Relaxed structures from a DFT study of the reaction Be (adatom) + Ga (top layer) → Be (top layer) + Ga (adatom) (incorporation of an adatom) on clean GaN(10-10)

They can include metastable forms and reference structures, such as a clean host or a free molecule. Learned potentials proposed many of the starting structures, and made any amorphous part.

A slab (BeGa48H16N48), relaxed in r2SCAN+rVV10 with the first 48 atoms held:
113
Lattice="12.7076 0 0 0 10.3482 0 0 0 22.5" pbc="T T F"
H 0 4.658 6
H 3.177 4.658 6
H 6.354 4.658 6
H 9.531 4.658 6
H 0 9.832 6
H 3.177 9.832 6
H 6.354 9.832 6
H 9.531 9.832 6
H 0 2.281 6.529
H 3.177 2.281 6.529
H 6.354 2.281 6.529
H 9.531 2.281 6.529
H 0 7.455 6.529
H 3.177 7.455 6.529
H 6.354 7.455 6.529
H 9.531 7.455 6.529
Ga 0 0 7.483
Ga 3.177 0 7.483
Ga 6.354 0 7.483
Ga 9.531 0 7.483
N 0 1.949 7.483
N 3.177 1.949 7.483
N 6.354 1.949 7.483
N 9.531 1.949 7.483
Ga 0 5.174 7.483
Ga 3.177 5.174 7.483
Ga 6.354 5.174 7.483
Ga 9.531 5.174 7.483
N 0 7.123 7.483
N 3.177 7.123 7.483
N 6.354 7.123 7.483
N 9.531 7.123 7.483
Ga 1.589 2.587 8.4
Ga 4.765 2.587 8.4
Ga 7.942 2.587 8.4
Ga 11.119 2.587 8.4
N 1.589 4.536 8.4
N 4.765 4.536 8.4
N 7.942 4.536 8.4
N 11.119 4.536 8.4
Ga 1.589 7.761 8.4
Ga 4.765 7.761 8.4
Ga 7.942 7.761 8.4
Ga 11.119 7.761 8.4
N 1.589 9.71 8.4
N 4.765 9.71 8.4
N 7.942 9.71 8.4
N 11.119 9.71 8.4
N 1.611 1.938 10.243
N 4.747 1.922 10.201
N 7.954 1.928 10.204
N 11.12 1.931 10.233
Ga 4.734 5.138 10.217
Ga 7.964 5.139 10.214
N 1.588 7.089 10.224
N 4.758 7.098 10.216
N 7.951 7.096 10.213
N 11.114 7.091 10.229
Ga 4.752 10.316 10.238
Ga 7.95 10.32 10.236
Ga 11.122 10.308 10.249
Ga 1.597 5.119 10.27
Ga 11.109 5.124 10.273
Ga 1.594 10.319 10.251
Ga 6.33 2.547 11.093
Ga 0.014 2.58 11.124
Ga 9.52 2.583 11.118
N 6.357 4.499 11.053
Ga 0.002 7.756 11.114
Ga 3.171 7.766 11.116
Ga 6.356 7.799 11.056
Ga 9.53 7.755 11.117
N 6.355 9.706 11.123
Ga 3.222 2.576 11.195
N 3.2 4.52 11.211
N 9.492 4.524 11.232
N 12.701 4.519 11.188
N 0.002 9.695 11.165
N 3.176 9.702 11.173
N 9.531 9.693 11.168
Ga 6.324 5.217 12.795
N 6.329 1.879 12.882
N 6.383 7.126 12.923
N 0.008 1.91 13.023
N 9.519 1.925 13.02
N 3.175 7.06 13
N 9.505 7.054 13.033
N 12.704 7.07 13.01
Ga 6.346 10.313 13.04
N 3.25 1.935 13.084
Ga 3.23 5.105 13.141
Ga 12.703 5.123 13.117
Ga 0.005 10.305 13.093
Ga 3.187 10.331 13.111
Ga 9.533 10.316 13.087
Ga 9.451 5.11 13.178
Ga 7.864 2.612 13.643
Ga 1.595 7.894 13.639
Ga 4.768 7.882 13.612
Ga 7.939 7.943 13.624
Ga 11.113 7.886 13.644
Ga 1.628 2.707 13.671
Ga 11.123 2.721 13.656
N 1.604 4.507 13.908
N 11.078 4.514 13.926
N 4.908 4.645 13.927
N 1.593 9.685 13.891
N 4.78 9.666 13.867
N 7.935 9.724 13.887
N 11.116 9.679 13.881
N 7.714 4.459 14.015
Ga 4.863 2.465 14.195
Be 6.159 4.204 14.803

A slab (BeGa48H16N48), relaxed in r2SCAN+rVV10 with the first 48 atoms held:
113
Lattice="12.7076 0 0 0 10.3482 0 0 0 22.5" pbc="T T F"
H 0 4.658 6
H 3.177 4.658 6
H 6.354 4.658 6
H 9.531 4.658 6
H 0 9.832 6
H 3.177 9.832 6
H 6.354 9.832 6
H 9.531 9.832 6
H 0 2.281 6.529
H 3.177 2.281 6.529
H 6.354 2.281 6.529
H 9.531 2.281 6.529
H 0 7.455 6.529
H 3.177 7.455 6.529
H 6.354 7.455 6.529
H 9.531 7.455 6.529
Ga 0 0 7.483
Ga 3.177 0 7.483
Ga 6.354 0 7.483
Ga 9.531 0 7.483
N 0 1.949 7.483
N 3.177 1.949 7.483
N 6.354 1.949 7.483
N 9.531 1.949 7.483
Ga 0 5.174 7.483
Ga 3.177 5.174 7.483
Ga 6.354 5.174 7.483
Ga 9.531 5.174 7.483
N 0 7.123 7.483
N 3.177 7.123 7.483
N 6.354 7.123 7.483
N 9.531 7.123 7.483
Ga 1.589 2.587 8.4
Ga 4.765 2.587 8.4
Ga 7.942 2.587 8.4
Ga 11.119 2.587 8.4
N 1.589 4.536 8.4
N 4.765 4.536 8.4
N 7.942 4.536 8.4
N 11.119 4.536 8.4
Ga 1.589 7.761 8.4
Ga 4.765 7.761 8.4
Ga 7.942 7.761 8.4
Ga 11.119 7.761 8.4
N 1.589 9.71 8.4
N 4.765 9.71 8.4
N 7.942 9.71 8.4
N 11.119 9.71 8.4
N 1.599 1.928 10.219
N 4.765 1.927 10.213
N 7.932 1.928 10.219
N 11.119 1.923 10.221
Ga 1.591 5.126 10.248
Ga 4.765 5.127 10.244
Ga 7.939 5.126 10.248
Ga 11.119 5.128 10.246
N 1.588 7.097 10.223
N 4.765 7.096 10.217
N 7.943 7.097 10.223
N 11.119 7.098 10.222
Ga 1.586 10.319 10.24
Ga 4.765 10.325 10.23
Ga 7.945 10.319 10.24
Ga 11.119 10.31 10.249
Ga 0.006 2.581 11.107
Ga 3.202 2.601 11.143
Ga 6.329 2.601 11.143
Ga 9.524 2.581 11.107
Ga 3.179 7.738 11.103
Ga 6.352 7.738 11.103
Ga 0 7.762 11.105
Ga 9.531 7.762 11.105
N 0 4.519 11.161
N 3.181 4.537 11.165
N 6.35 4.537 11.165
N 9.531 4.519 11.161
N 0.005 9.698 11.171
N 3.192 9.679 11.162
N 6.339 9.679 11.162
N 9.526 9.698 11.171
Ga 3.103 0.008 12.998
Ga 6.428 0.008 12.999
N 3.173 1.922 12.968
N 6.358 1.922 12.968
N 9.537 1.904 13.001
N 12.701 1.904 13.002
N 0.001 7.077 12.994
N 3.191 7.08 13.012
N 6.34 7.079 13.012
N 9.529 7.077 12.994
Ga 0.006 5.126 13.083
Ga 3.218 5.079 13.108
Ga 6.313 5.079 13.108
Ga 9.525 5.126 13.083
Ga 9.536 10.311 13.099
Ga 12.702 10.311 13.099
Ga 1.6 2.724 13.62
Ga 7.931 2.725 13.62
Ga 11.119 2.733 13.636
Ga 1.587 7.887 13.631
Ga 7.944 7.887 13.631
Ga 11.119 7.89 13.634
Ga 4.766 7.866 13.655
N 1.591 4.517 13.886
N 4.765 4.456 13.93
N 7.94 4.517 13.886
N 11.119 4.524 13.888
N 1.598 9.681 13.901
N 7.932 9.681 13.901
N 11.119 9.68 13.904
N 4.766 9.706 13.981
Ga 4.766 2.591 14.137
Be 4.765 0.517 15.004

A slab (BeGa48H16N48), relaxed in r2SCAN+rVV10 with the first 48 atoms held:
113
Lattice="12.7076 0 0 0 10.3482 0 0 0 22.5" pbc="T T F"
H 0 4.658 6
H 3.177 4.658 6
H 6.354 4.658 6
H 9.531 4.658 6
H 0 9.832 6
H 3.177 9.832 6
H 6.354 9.832 6
H 9.531 9.832 6
H 0 2.281 6.529
H 3.177 2.281 6.529
H 6.354 2.281 6.529
H 9.531 2.281 6.529
H 0 7.455 6.529
H 3.177 7.455 6.529
H 6.354 7.455 6.529
H 9.531 7.455 6.529
Ga 0 0 7.483
Ga 3.177 0 7.483
Ga 6.354 0 7.483
Ga 9.531 0 7.483
N 0 1.949 7.483
N 3.177 1.949 7.483
N 6.354 1.949 7.483
N 9.531 1.949 7.483
Ga 0 5.174 7.483
Ga 3.177 5.174 7.483
Ga 6.354 5.174 7.483
Ga 9.531 5.174 7.483
N 0 7.123 7.483
N 3.177 7.123 7.483
N 6.354 7.123 7.483
N 9.531 7.123 7.483
Ga 1.589 2.587 8.4
Ga 4.765 2.587 8.4
Ga 7.942 2.587 8.4
Ga 11.119 2.587 8.4
N 1.589 4.536 8.4
N 4.765 4.536 8.4
N 7.942 4.536 8.4
N 11.119 4.536 8.4
Ga 1.589 7.761 8.4
Ga 4.765 7.761 8.4
Ga 7.942 7.761 8.4
Ga 11.119 7.761 8.4
N 1.589 9.71 8.4
N 4.765 9.71 8.4
N 7.942 9.71 8.4
N 11.119 9.71 8.4
N 1.588 1.925 10.223
N 4.778 1.934 10.227
N 7.942 1.924 10.213
N 11.107 1.934 10.226
Ga 1.589 5.13 10.249
Ga 4.769 5.125 10.25
Ga 7.942 5.135 10.24
Ga 11.115 5.125 10.25
N 1.588 7.096 10.22
N 4.763 7.09 10.216
N 7.942 7.096 10.216
N 11.122 7.09 10.216
Ga 1.588 10.307 10.246
Ga 4.762 10.319 10.239
Ga 7.942 10.313 10.237
Ga 11.123 10.319 10.239
Ga 3.183 2.584 11.109
Ga 6.384 2.576 11.147
Ga 9.5 2.576 11.146
Ga 12.702 2.584 11.108
Ga -0.001 7.758 11.105
Ga 3.177 7.758 11.105
Ga 6.349 7.765 11.091
Ga 9.535 7.764 11.091
N 6.351 9.693 11.139
N 9.534 9.693 11.139
N 3.18 4.521 11.169
N 6.37 4.521 11.182
N 9.515 4.521 11.182
N 12.705 4.521 11.169
N 3.179 9.696 11.162
N 12.706 9.696 11.162
N 3.181 1.908 13.001
N 6.371 1.885 12.989
N 9.513 1.885 12.988
N 12.704 1.908 13.001
N 0.002 7.07 12.997
N 3.175 7.07 12.996
N 6.34 7.106 12.973
N 9.545 7.106 12.973
Ga 6.329 10.289 13.046
Ga 9.556 10.288 13.045
Ga 3.181 5.122 13.096
Ga 12.703 5.122 13.096
Ga 6.343 5.156 13.06
Ga 9.542 5.156 13.059
Ga 0.003 10.311 13.087
Ga 3.173 10.311 13.087
Ga 1.588 2.722 13.637
Ga 4.793 2.706 13.629
Ga 11.091 2.706 13.629
Ga 1.588 7.895 13.632
Ga 4.754 7.906 13.628
Ga 7.942 7.899 13.627
Ga 11.131 7.906 13.628
N 1.588 4.513 13.9
N 4.782 4.503 13.894
N 11.102 4.503 13.894
N 1.588 9.685 13.889
N 4.759 9.692 13.896
N 7.942 9.707 13.858
N 11.126 9.692 13.896
N 7.942 4.776 13.998
Ga 7.942 2.251 14.089
Be 7.943 4.003 15.258

A slab (BeGa48H16N48), relaxed in r2SCAN+rVV10 with the first 48 atoms held:
113
Lattice="12.7076 0 0 0 10.3482 0 0 0 22.5" pbc="T T F"
H 0 4.658 6
H 3.177 4.658 6
H 6.354 4.658 6
H 9.531 4.658 6
H 0 9.832 6
H 3.177 9.832 6
H 6.354 9.832 6
H 9.531 9.832 6
H 0 2.281 6.529
H 3.177 2.281 6.529
H 6.354 2.281 6.529
H 9.531 2.281 6.529
H 0 7.455 6.529
H 3.177 7.455 6.529
H 6.354 7.455 6.529
H 9.531 7.455 6.529
Ga 0 0 7.483
Ga 3.177 0 7.483
Ga 6.354 0 7.483
Ga 9.531 0 7.483
N 0 1.949 7.483
N 3.177 1.949 7.483
N 6.354 1.949 7.483
N 9.531 1.949 7.483
Ga 0 5.174 7.483
Ga 3.177 5.174 7.483
Ga 6.354 5.174 7.483
Ga 9.531 5.174 7.483
N 0 7.123 7.483
N 3.177 7.123 7.483
N 6.354 7.123 7.483
N 9.531 7.123 7.483
Ga 1.589 2.587 8.4
Ga 4.765 2.587 8.4
Ga 7.942 2.587 8.4
Ga 11.119 2.587 8.4
N 1.589 4.536 8.4
N 4.765 4.536 8.4
N 7.942 4.536 8.4
N 11.119 4.536 8.4
Ga 1.589 7.761 8.4
Ga 4.765 7.761 8.4
Ga 7.942 7.761 8.4
Ga 11.119 7.761 8.4
N 1.589 9.71 8.4
N 4.765 9.71 8.4
N 7.942 9.71 8.4
N 11.119 9.71 8.4
N 1.594 1.926 10.223
N 4.765 1.918 10.202
N 7.937 1.926 10.223
N 11.119 1.928 10.227
Ga 1.585 5.132 10.242
Ga 4.765 5.139 10.228
Ga 7.946 5.133 10.242
N 1.591 7.098 10.224
N 4.766 7.1 10.221
N 7.94 7.098 10.224
N 11.119 7.096 10.224
Ga 1.592 10.308 10.248
Ga 4.765 10.306 10.242
Ga 7.939 10.308 10.248
Ga 11.119 10.309 10.247
Ga 11.119 5.13 10.253
Ga 0.007 2.586 11.115
Ga 3.196 2.567 11.12
Ga 6.335 2.567 11.12
Ga 9.524 2.586 11.114
N 3.185 4.514 11.143
N 6.346 4.514 11.142
Ga 0.001 7.76 11.112
Ga 3.179 7.768 11.107
Ga 6.352 7.769 11.107
Ga 9.531 7.76 11.112
N 0.005 4.524 11.174
N 9.526 4.524 11.174
N 0.001 9.696 11.162
N 3.181 9.7 11.169
N 6.35 9.701 11.169
N 9.53 9.696 11.162
N 0.024 1.912 13.008
N 9.506 1.912 13.008
N 3.297 1.961 13.004
N 6.234 1.96 13.004
Ga 3.171 5.089 13.022
Ga 6.36 5.089 13.02
N 3.189 7.045 13.001
N 6.342 7.045 13.001
N 0.009 7.078 13.008
N 9.522 7.078 13.008
Ga 3.206 0.015 13.095
Ga 6.325 0.015 13.095
Ga 0.011 5.124 13.105
Ga 9.52 5.124 13.106
Ga 0.007 10.311 13.085
Ga 9.524 10.311 13.085
Be 4.766 2.679 13.432
Ga 1.662 2.703 13.62
Ga 7.868 2.702 13.62
Ga 11.119 2.716 13.637
Ga 1.607 7.908 13.627
Ga 4.765 7.909 13.614
Ga 7.924 7.908 13.627
Ga 11.119 7.9 13.635
N 4.766 4.31 13.831
N 1.613 4.503 13.903
N 7.917 4.503 13.903
N 11.119 4.51 13.895
N 1.609 9.701 13.869
N 4.765 9.68 13.898
N 7.922 9.701 13.869
N 11.119 9.694 13.882
Ga 4.781 4.76 15.698

A slab (BeGa48H16N48), relaxed in r2SCAN+rVV10 with the first 48 atoms held:
113
Lattice="12.7076 0 0 0 10.3482 0 0 0 22.5" pbc="T T F"
H 0 4.658 6
H 3.177 4.658 6
H 6.354 4.658 6
H 9.531 4.658 6
H 0 9.832 6
H 3.177 9.832 6
H 6.354 9.832 6
H 9.531 9.832 6
H 0 2.281 6.529
H 3.177 2.281 6.529
H 6.354 2.281 6.529
H 9.531 2.281 6.529
H 0 7.455 6.529
H 3.177 7.455 6.529
H 6.354 7.455 6.529
H 9.531 7.455 6.529
Ga 0 0 7.483
Ga 3.177 0 7.483
Ga 6.354 0 7.483
Ga 9.531 0 7.483
N 0 1.949 7.483
N 3.177 1.949 7.483
N 6.354 1.949 7.483
N 9.531 1.949 7.483
Ga 0 5.174 7.483
Ga 3.177 5.174 7.483
Ga 6.354 5.174 7.483
Ga 9.531 5.174 7.483
N 0 7.123 7.483
N 3.177 7.123 7.483
N 6.354 7.123 7.483
N 9.531 7.123 7.483
Ga 1.589 2.587 8.4
Ga 4.765 2.587 8.4
Ga 7.942 2.587 8.4
Ga 11.119 2.587 8.4
N 1.589 4.536 8.4
N 4.765 4.536 8.4
N 7.942 4.536 8.4
N 11.119 4.536 8.4
Ga 1.589 7.761 8.4
Ga 4.765 7.761 8.4
Ga 7.942 7.761 8.4
Ga 11.119 7.761 8.4
N 1.589 9.71 8.4
N 4.765 9.71 8.4
N 7.942 9.71 8.4
N 11.119 9.71 8.4
N 1.594 1.926 10.223
N 4.765 1.918 10.202
N 7.937 1.926 10.223
N 11.119 1.928 10.227
Ga 1.585 5.133 10.242
Ga 4.765 5.14 10.228
Ga 7.947 5.133 10.241
N 1.591 7.098 10.224
N 4.765 7.1 10.221
N 7.94 7.098 10.224
N 11.119 7.096 10.224
Ga 1.592 10.309 10.248
Ga 4.765 10.306 10.243
Ga 7.939 10.309 10.248
Ga 11.119 10.309 10.247
Ga 11.119 5.13 10.254
Ga 0.007 2.586 11.115
Ga 3.196 2.567 11.121
Ga 6.335 2.566 11.12
Ga 9.524 2.586 11.115
N 3.185 4.515 11.143
N 6.346 4.514 11.139
Ga 0 7.76 11.112
Ga 3.178 7.769 11.108
Ga 6.352 7.77 11.107
Ga 9.53 7.76 11.112
N 0.005 4.524 11.174
N 9.526 4.524 11.174
N 0.001 9.696 11.162
N 3.18 9.701 11.169
N 6.35 9.701 11.169
N 9.53 9.696 11.162
N 0.024 1.913 13.008
N 9.506 1.913 13.008
N 3.296 1.961 13.004
N 6.234 1.961 13.005
Ga 3.171 5.089 13.023
Ga 6.362 5.09 13.013
N 3.189 7.045 13.002
N 6.342 7.046 13
N 0.008 7.078 13.008
N 9.522 7.078 13.009
Ga 3.206 0.016 13.096
Ga 6.325 0.015 13.095
Ga 0.011 5.125 13.106
Ga 9.521 5.125 13.106
Ga 0.007 10.312 13.085
Ga 9.523 10.311 13.085
Be 4.765 2.68 13.435
Ga 1.662 2.703 13.62
Ga 7.869 2.703 13.62
Ga 11.119 2.717 13.638
Ga 1.606 7.908 13.627
Ga 4.765 7.908 13.617
Ga 7.923 7.907 13.628
Ga 11.119 7.901 13.636
N 4.769 4.312 13.83
N 1.614 4.503 13.904
N 7.916 4.504 13.902
N 11.119 4.51 13.895
N 1.609 9.702 13.869
N 4.766 9.68 13.898
N 7.922 9.701 13.87
N 11.119 9.694 13.882
Ga 4.819 4.836 15.676

A slab (BeGa48H16N48), relaxed in r2SCAN+rVV10 with the first 48 atoms held:
113
Lattice="12.7076 0 0 0 10.3482 0 0 0 22.5" pbc="T T F"
H 0 4.658 6
H 3.177 4.658 6
H 6.354 4.658 6
H 9.531 4.658 6
H 0 9.832 6
H 3.177 9.832 6
H 6.354 9.832 6
H 9.531 9.832 6
H 0 2.281 6.529
H 3.177 2.281 6.529
H 6.354 2.281 6.529
H 9.531 2.281 6.529
H 0 7.455 6.529
H 3.177 7.455 6.529
H 6.354 7.455 6.529
H 9.531 7.455 6.529
Ga 0 0 7.483
Ga 3.177 0 7.483
Ga 6.354 0 7.483
Ga 9.531 0 7.483
N 0 1.949 7.483
N 3.177 1.949 7.483
N 6.354 1.949 7.483
N 9.531 1.949 7.483
Ga 0 5.174 7.483
Ga 3.177 5.174 7.483
Ga 6.354 5.174 7.483
Ga 9.531 5.174 7.483
N 0 7.123 7.483
N 3.177 7.123 7.483
N 6.354 7.123 7.483
N 9.531 7.123 7.483
Ga 1.589 2.587 8.4
Ga 4.765 2.587 8.4
Ga 7.942 2.587 8.4
Ga 11.119 2.587 8.4
N 1.589 4.536 8.4
N 4.765 4.536 8.4
N 7.942 4.536 8.4
N 11.119 4.536 8.4
Ga 1.589 7.761 8.4
Ga 4.765 7.761 8.4
Ga 7.942 7.761 8.4
Ga 11.119 7.761 8.4
N 1.589 9.71 8.4
N 4.765 9.71 8.4
N 7.942 9.71 8.4
N 11.119 9.71 8.4
N 1.597 1.929 10.227
N 4.763 1.918 10.209
N 7.933 1.923 10.225
N 11.122 1.927 10.232
Ga 1.591 5.128 10.24
Ga 4.774 5.122 10.245
Ga 7.938 5.127 10.246
Ga 11.112 5.127 10.245
N 1.586 7.1 10.22
N 4.771 7.095 10.216
N 7.943 7.099 10.221
N 11.115 7.099 10.221
Ga 1.595 10.324 10.232
Ga 4.779 10.312 10.24
Ga 11.11 10.315 10.244
Ga 7.932 10.311 10.257
Ga 0.011 2.594 11.112
Ga 3.203 2.598 11.131
Ga 6.332 2.582 11.147
Ga 9.515 2.585 11.12
N 3.17 4.53 11.135
N 6.362 4.52 11.142
Ga 3.188 7.741 11.091
Ga 6.355 7.754 11.115
Ga 9.524 7.762 11.108
Ga 12.703 7.755 11.088
N 9.531 4.522 11.162
N 12.706 4.528 11.157
N 0.014 9.695 11.17
N 3.17 9.683 11.161
N 6.344 9.692 11.187
N 9.534 9.698 11.175
Ga 3.265 0.022 12.999
N 0.033 1.914 13.021
N 3.277 1.942 13.009
N 6.242 1.941 13.016
N 9.507 1.912 13.017
N 6.347 7.046 13.001
N 3.196 7.057 12.988
N 9.525 7.08 13.001
N 12.703 7.092 12.993
Ga 12.672 10.328 13.033
Ga 6.329 0.016 13.126
Ga 0.002 5.121 13.075
Ga 3.241 5.067 13.083
Ga 6.306 5.065 13.099
Ga 9.512 5.12 13.088
Ga 9.514 10.318 13.103
Be 4.774 2.728 13.481
Ga 1.675 2.745 13.632
Ga 7.854 2.715 13.638
Ga 11.111 2.727 13.636
Ga 1.61 7.832 13.581
Ga 4.781 7.889 13.622
Ga 7.921 7.894 13.631
Ga 11.102 7.903 13.629
N 4.764 4.288 13.761
N 1.598 4.538 13.867
N 7.934 4.509 13.886
N 11.12 4.521 13.88
N 1.611 9.674 13.927
N 4.74 9.672 13.933
N 7.925 9.686 13.894
N 11.131 9.698 13.909
Ga 1.852 0.12 15.687

A slab (BeGa48H16N48), relaxed in r2SCAN+rVV10 with the first 48 atoms held:
113
Lattice="12.7076 0 0 0 10.3482 0 0 0 22.5" pbc="T T F"
H 0 4.658 6
H 3.177 4.658 6
H 6.354 4.658 6
H 9.531 4.658 6
H 0 9.832 6
H 3.177 9.832 6
H 6.354 9.832 6
H 9.531 9.832 6
H 0 2.281 6.529
H 3.177 2.281 6.529
H 6.354 2.281 6.529
H 9.531 2.281 6.529
H 0 7.455 6.529
H 3.177 7.455 6.529
H 6.354 7.455 6.529
H 9.531 7.455 6.529
Ga 0 0 7.483
Ga 3.177 0 7.483
Ga 6.354 0 7.483
Ga 9.531 0 7.483
N 0 1.949 7.483
N 3.177 1.949 7.483
N 6.354 1.949 7.483
N 9.531 1.949 7.483
Ga 0 5.174 7.483
Ga 3.177 5.174 7.483
Ga 6.354 5.174 7.483
Ga 9.531 5.174 7.483
N 0 7.123 7.483
N 3.177 7.123 7.483
N 6.354 7.123 7.483
N 9.531 7.123 7.483
Ga 1.589 2.587 8.4
Ga 4.765 2.587 8.4
Ga 7.942 2.587 8.4
Ga 11.119 2.587 8.4
N 1.589 4.536 8.4
N 4.765 4.536 8.4
N 7.942 4.536 8.4
N 11.119 4.536 8.4
Ga 1.589 7.761 8.4
Ga 4.765 7.761 8.4
Ga 7.942 7.761 8.4
Ga 11.119 7.761 8.4
N 1.589 9.71 8.4
N 4.765 9.71 8.4
N 7.942 9.71 8.4
N 11.119 9.71 8.4
N 1.6 1.924 10.227
N 4.765 1.922 10.21
N 7.931 1.925 10.227
N 11.119 1.926 10.229
Ga 1.586 5.128 10.243
Ga 4.765 5.123 10.244
Ga 7.945 5.128 10.243
Ga 11.119 5.128 10.248
N 1.584 7.1 10.22
N 4.765 7.096 10.217
N 7.947 7.099 10.22
N 11.119 7.099 10.222
Ga 1.588 10.315 10.245
Ga 4.764 10.32 10.23
Ga 7.944 10.315 10.243
Ga 11.119 10.312 10.252
Ga 0.009 2.585 11.119
Ga 3.199 2.595 11.135
Ga 6.331 2.596 11.134
Ga 9.521 2.585 11.119
N 3.168 4.529 11.139
N 6.362 4.529 11.138
Ga 3.174 7.743 11.096
Ga 6.356 7.741 11.095
Ga 9.533 7.762 11.108
Ga 12.706 7.762 11.108
N -0.001 4.522 11.162
N 9.532 4.522 11.162
N 0.005 9.699 11.174
N 3.192 9.685 11.17
N 6.339 9.684 11.165
N 9.525 9.699 11.175
Ga 3.154 0.024 13.025
Ga 6.378 0.022 13.012
N 0.026 1.913 13.016
N 3.29 1.94 13.016
N 6.241 1.939 13.015
N 9.505 1.913 13.016
N 0.004 7.081 13.001
N 3.179 7.06 12.996
N 6.352 7.06 12.996
N 9.526 7.082 13.001
Ga 0.011 5.122 13.088
Ga 3.222 5.065 13.09
Ga 6.308 5.064 13.09
Ga 9.52 5.122 13.088
Ga 0.005 10.319 13.102
Ga 9.526 10.319 13.103
Be 4.764 2.742 13.461
Ga 1.667 2.72 13.634
Ga 7.863 2.72 13.633
Ga 11.119 2.724 13.638
Ga 4.765 7.842 13.589
Ga 1.595 7.899 13.623
Ga 7.936 7.899 13.622
Ga 11.119 7.898 13.634
N 4.766 4.296 13.753
N 1.598 4.515 13.881
N 7.932 4.514 13.881
N 11.119 4.518 13.883
N 1.62 9.696 13.897
N 7.908 9.698 13.897
N 11.119 9.691 13.898
N 4.769 9.669 13.95
Ga 4.84 0.108 15.735
